Relaxed structures from a DFT study of the gas-phase abstraction MoHCp(CO)3 + H → MoCp(CO)3 + H2

They can include metastable forms and fragments. Learned potentials proposed many of the starting structures.

A free molecule (8 C, 5 H, 1 Mo and 3 O atoms, doublet), relaxed in ωB97X-D3(BJ):
17
pbc="F F F"
Mo 0.104 -0.659 -0.137
C -1.567 0.974 -0.493
H -2.512 0.746 -0.984
C -1.318 0.912 0.907
H -2.039 0.629 1.673
C 0.033 1.29 1.131
H 0.522 1.365 2.102
C 0.628 1.595 -0.135
H 1.642 1.956 -0.298
C -0.364 1.389 -1.138
H -0.238 1.554 -2.208
C 1.724 -1.247 0.821
O 2.674 -1.56 1.389
C 1.025 -1.466 -1.712
O 1.582 -1.889 -2.623
C -0.711 -2.328 0.621
O -1.185 -3.264 1.085

The reactants' complex (8 C, 7 H, 1 Mo and 3 O atoms, doublet), relaxed in ωB97X-D3(BJ):
19
pbc="F F F"
Mo -0.001 -0.442 -0.438
C 0.792 1.37 0.846
H 1.393 2.169 0.414
C -0.628 1.348 0.935
H -1.301 2.133 0.591
C -1.012 0.13 1.564
H -2.031 -0.17 1.808
C 0.18 -0.604 1.865
H 0.233 -1.563 2.378
C 1.291 0.167 1.418
H 2.341 -0.109 1.509
C 1.434 -1.517 -1.278
O 2.298 -2.11 -1.746
C -1.182 0.091 -1.934
O -1.86 0.447 -2.789
C -0.999 -2.152 -0.647
O -1.575 -3.137 -0.766
H 0.8 0.338 -1.719
H -0.173 3.61 -2.011
